Relaxed structures from a DFT study of these cases:
- In in place of one Ru atom in the top plane of the stepped Ru(10-15) surface
- In in place of one Ru atom 0.8 Å below the stepped Ru(10-15) surface
- In in place of one Ru atom 2.3 Å below the stepped Ru(10-15) surface
- In in place of one Ru atom 3.9 Å below the stepped Ru(10-15) surface

They can include metastable forms, forms that only their symmetry keeps from distorting, and reference structures, such as a clean host or a free molecule. Many lattices were held, and may come from another functional. Learned potentials proposed many of the starting structures, and made any amorphous part.

A slab (1 In and 77 Ru atoms), relaxed in rev-vdW-DF2 with the first 21 atoms held:
78
Lattice="12.5576 0 0 -0.8766 8.0795 0 0 0 23.3" pbc="T T F"
Ru 1.042 0.113 5.5
Ru 0.75 2.806 5.5
Ru 0.458 5.499 5.5
Ru 6.737 2.093 5.634
Ru 6.444 4.787 5.634
Ru 6.152 7.48 5.634
Ru 11.262 1.222 6.303
Ru 10.97 3.915 6.303
Ru 10.678 6.608 6.303
Ru 4.691 0.509 6.437
Ru 4.399 3.202 6.437
Ru 4.107 5.895 6.437
Ru 8.925 2.331 7.106
Ru 8.632 5.024 7.106
Ru 8.34 7.717 7.106
Ru 2.354 1.618 7.24
Ru 2.061 4.311 7.24
Ru 1.769 7.004 7.24
Ru 6.879 0.746 7.909
Ru 6.587 3.439 7.909
Ru 6.295 6.133 7.909
Ru 0.291 0.031 7.944
Ru 0.002 2.725 7.944
Ru -0.291 5.416 7.943
Ru 4.543 1.852 8.671
Ru 4.239 4.547 8.661
Ru 3.958 7.245 8.671
Ru 10.531 1.144 8.794
Ru 10.24 3.837 8.793
Ru 9.947 6.53 8.792
Ru 2.494 0.27 9.492
Ru 2.207 2.965 9.495
Ru 1.913 5.656 9.495
Ru 8.196 2.255 9.613
Ru 7.903 4.945 9.618
Ru 7.613 7.637 9.614
Ru 0.142 1.377 10.25
Ru -0.438 6.763 10.249
Ru -0.137 4.073 10.253
Ru 6.148 0.666 10.444
Ru 5.856 3.361 10.428
Ru 5.564 6.051 10.428
Ru 10.374 2.486 11.096
Ru 10.084 5.182 11.09
Ru 9.791 7.879 11.095
Ru 3.796 1.765 11.229
Ru 3.514 4.467 11.242
Ru 3.21 7.167 11.228
Ru 8.347 0.907 11.899
Ru 8.049 3.601 11.905
Ru 7.758 6.289 11.903
Ru 1.753 0.189 12.024
Ru 1.455 2.882 12.016
Ru 1.164 5.577 12.017
Ru 6.004 2.027 12.703
Ru 5.697 4.706 12.676
Ru 5.422 7.386 12.703
Ru 11.989 1.304 12.811
Ru 11.701 3.999 12.806
Ru 11.401 6.69 12.81
Ru 3.925 0.425 13.54
Ru 3.619 3.114 13.489
Ru 3.329 5.811 13.488
Ru 9.337 5.101 13.644
Ru 9.608 2.415 13.667
Ru 9.028 7.784 13.663
Ru 1.557 1.529 14.24
Ru 1.279 4.225 14.227
Ru 0.967 6.918 14.241
Ru 7.569 0.822 14.364
Ru 7.351 3.493 14.358
Ru 7.053 6.246 14.358
Ru 11.863 2.658 14.954
Ru 11.577 5.339 14.959
Ru 11.279 8.042 14.957
Ru 5.331 1.866 15.129
Ru 4.731 7.398 15.128
In 4.949 4.623 15.547

A slab (1 In and 77 Ru atoms), relaxed in rev-vdW-DF2 with the first 21 atoms held:
78
Lattice="12.5576 0 0 -0.8766 8.0795 0 0 0 23.3" pbc="T T F"
Ru 1.042 0.113 5.5
Ru 0.75 2.806 5.5
Ru 0.458 5.499 5.5
Ru 6.737 2.093 5.634
Ru 6.444 4.787 5.634
Ru 6.152 7.48 5.634
Ru 11.262 1.222 6.303
Ru 10.97 3.915 6.303
Ru 10.678 6.608 6.303
Ru 4.691 0.509 6.437
Ru 4.399 3.202 6.437
Ru 4.107 5.895 6.437
Ru 8.925 2.331 7.106
Ru 8.632 5.024 7.106
Ru 8.34 7.717 7.106
Ru 2.354 1.618 7.24
Ru 2.061 4.311 7.24
Ru 1.769 7.004 7.24
Ru 6.879 0.746 7.909
Ru 6.587 3.439 7.909
Ru 6.295 6.133 7.909
Ru 0.291 0.03 7.949
Ru -0.29 5.416 7.95
Ru 0 2.724 7.95
Ru 4.535 1.854 8.654
Ru 4.243 4.551 8.658
Ru 3.951 7.238 8.658
Ru 10.529 1.144 8.791
Ru 10.236 3.836 8.791
Ru 9.944 6.529 8.795
Ru 2.495 0.27 9.489
Ru 2.202 2.962 9.489
Ru 1.918 5.657 9.5
Ru 8.192 2.252 9.62
Ru 7.895 4.947 9.612
Ru 7.605 7.636 9.612
Ru 0.144 1.377 10.256
Ru -0.149 4.069 10.256
Ru -0.437 6.764 10.253
Ru 6.136 0.666 10.419
Ru 5.845 3.361 10.418
Ru 5.56 6.052 10.437
Ru 10.371 2.49 11.09
Ru 10.082 5.184 11.085
Ru 9.789 7.872 11.084
Ru 3.795 1.772 11.229
Ru 3.507 4.467 11.228
Ru 3.215 7.161 11.23
Ru 8.335 0.902 11.898
Ru 8.044 3.601 11.898
Ru 7.723 6.289 11.908
Ru 1.754 0.188 12.008
Ru 1.467 2.884 12.011
Ru 1.169 5.575 12.01
Ru 5.995 2.014 12.69
Ru 5.729 4.724 12.679
Ru 5.439 7.388 12.681
Ru 11.978 1.291 12.822
Ru 11.686 4.006 12.825
Ru 11.401 6.689 12.831
Ru 3.913 0.436 13.541
Ru 3.625 3.107 13.54
Ru 3.336 5.808 13.513
Ru 9.394 5.071 13.608
Ru 9.093 7.838 13.608
Ru 9.625 2.408 13.657
Ru 1.57 1.535 14.215
Ru 1.279 4.225 14.221
Ru 1.005 6.913 14.222
Ru 7.557 0.877 14.362
Ru 7.279 3.459 14.361
Ru 11.873 2.652 14.97
Ru 11.62 5.351 14.985
In 7.31 6.244 15.044
Ru 11.332 8.046 14.983
Ru 5.307 1.936 15.12
Ru 5.021 4.628 15.073
Ru 4.728 7.325 15.073

A slab (1 In and 77 Ru atoms), relaxed in rev-vdW-DF2 with the first 21 atoms held:
78
Lattice="12.5576 0 0 -0.8766 8.0795 0 0 0 23.3" pbc="T T F"
Ru 1.042 0.113 5.5
Ru 0.75 2.806 5.5
Ru 0.458 5.499 5.5
Ru 6.737 2.093 5.634
Ru 6.444 4.787 5.634
Ru 6.152 7.48 5.634
Ru 11.262 1.222 6.303
Ru 10.97 3.915 6.303
Ru 10.678 6.608 6.303
Ru 4.691 0.509 6.437
Ru 4.399 3.202 6.437
Ru 4.107 5.895 6.437
Ru 8.925 2.331 7.106
Ru 8.632 5.024 7.106
Ru 8.34 7.717 7.106
Ru 2.354 1.618 7.24
Ru 2.061 4.311 7.24
Ru 1.769 7.004 7.24
Ru 6.879 0.746 7.909
Ru 6.587 3.439 7.909
Ru 6.295 6.133 7.909
Ru 0.294 0.023 7.941
Ru 0 2.731 7.94
Ru -0.29 5.416 7.957
Ru 4.54 1.853 8.663
Ru 4.247 4.55 8.663
Ru 3.957 7.239 8.667
Ru 10.535 1.142 8.807
Ru 10.24 3.843 8.782
Ru 9.95 6.523 8.782
Ru 2.5 0.268 9.495
Ru 2.205 2.965 9.494
Ru 1.919 5.657 9.496
Ru 8.175 2.252 9.616
Ru 7.892 4.942 9.61
Ru 7.593 7.635 9.614
Ru 0.169 1.378 10.181
Ru -0.141 4.061 10.257
Ru -0.435 6.771 10.258
Ru 6.165 0.666 10.44
Ru 5.857 3.362 10.431
Ru 5.56 6.05 10.431
Ru 10.328 2.519 11.029
Ru 9.751 7.832 11.027
Ru 10.082 5.181 11.081
Ru 3.794 1.769 11.246
Ru 3.506 4.454 11.237
Ru 3.212 7.171 11.238
Ru 8.384 0.91 11.937
Ru 8.057 3.582 11.923
Ru 7.757 6.306 11.921
Ru 1.799 0.165 12.033
Ru 1.501 2.91 12.033
Ru 1.167 5.572 12.025
Ru 6.012 2.017 12.7
Ru 5.711 4.707 12.704
Ru 5.429 7.396 12.698
In 11.93 1.293 12.814
Ru 11.688 4.062 12.831
Ru 11.412 6.616 12.832
Ru 3.346 5.809 13.536
Ru 3.918 0.425 13.562
Ru 3.632 3.116 13.555
Ru 9.376 5.105 13.608
Ru 9.571 2.465 13.791
Ru 9.003 7.724 13.792
Ru 1.291 4.231 14.238
Ru 1.002 6.908 14.238
Ru 1.613 1.534 14.294
Ru 7.564 0.82 14.379
Ru 7.256 3.494 14.384
Ru 6.964 6.221 14.38
Ru 11.636 5.347 15.033
Ru 5.315 1.937 15.124
Ru 11.789 2.754 15.053
Ru 5.026 4.636 15.128
Ru 4.734 7.323 15.119
Ru 11.236 7.914 15.053

A slab (1 In and 77 Ru atoms), relaxed in rev-vdW-DF2 with the first 21 atoms held:
78
Lattice="12.5576 0 0 -0.8766 8.0795 0 0 0 23.3" pbc="T T F"
Ru 1.042 0.113 5.5
Ru 0.75 2.806 5.5
Ru 0.458 5.499 5.5
Ru 6.737 2.093 5.634
Ru 6.444 4.787 5.634
Ru 6.152 7.48 5.634
Ru 11.262 1.222 6.303
Ru 10.97 3.915 6.303
Ru 10.678 6.608 6.303
Ru 4.691 0.509 6.437
Ru 4.399 3.202 6.437
Ru 4.107 5.895 6.437
Ru 8.925 2.331 7.106
Ru 8.632 5.024 7.106
Ru 8.34 7.717 7.106
Ru 2.354 1.618 7.24
Ru 2.061 4.311 7.24
Ru 1.769 7.004 7.24
Ru 6.879 0.746 7.909
Ru 6.587 3.439 7.909
Ru 6.295 6.133 7.909
Ru -0.013 2.726 7.947
Ru -0.304 5.415 7.946
Ru 0.295 0.03 7.958
Ru 4.241 4.549 8.607
Ru 4.534 1.858 8.666
Ru 3.95 7.236 8.667
Ru 10.525 1.143 8.795
Ru 10.239 3.833 8.8
Ru 9.943 6.532 8.795
Ru 2.495 0.271 9.493
Ru 2.167 2.944 9.454
Ru 1.868 5.667 9.456
Ru 8.19 2.264 9.624
Ru 7.894 4.944 9.621
Ru 7.608 7.627 9.624
Ru 0.134 1.37 10.257
Ru -0.145 4.072 10.254
Ru -0.448 6.767 10.254
Ru 5.909 3.334 10.431
Ru 5.609 6.09 10.43
Ru 6.131 0.665 10.451
Ru 10.372 2.484 11.093
Ru 10.077 5.182 11.095
Ru 9.784 7.878 11.098
Ru 3.804 1.708 11.257
In 3.521 4.471 11.296
Ru 3.203 7.23 11.258
Ru 8.338 0.905 11.915
Ru 8.062 3.603 11.92
Ru 7.769 6.29 11.919
Ru 1.757 0.19 12.035
Ru 1.406 2.86 12.044
Ru 1.108 5.589 12.045
Ru 6.012 2.024 12.732
Ru 5.429 7.393 12.732
Ru 11.987 1.307 12.828
Ru 11.685 3.996 12.837
Ru 5.769 4.712 12.783
Ru 11.4 6.687 12.829
Ru 3.941 0.428 13.565
Ru 9.639 2.401 13.651
Ru 3.643 3.09 13.705
Ru 9.342 5.105 13.658
Ru 3.346 5.845 13.705
Ru 9.052 7.801 13.658
Ru 1.558 1.54 14.255
Ru 1.267 4.224 14.254
Ru 0.976 6.908 14.256
Ru 7.579 0.824 14.381
Ru 7.317 3.503 14.4
Ru 7.018 6.226 14.401
Ru 11.875 2.654 14.99
Ru 11.584 5.352 14.99
Ru 11.268 8.038 14.982
Ru 5.364 1.941 15.166
Ru 5.073 4.637 15.174
Ru 4.777 7.332 15.166
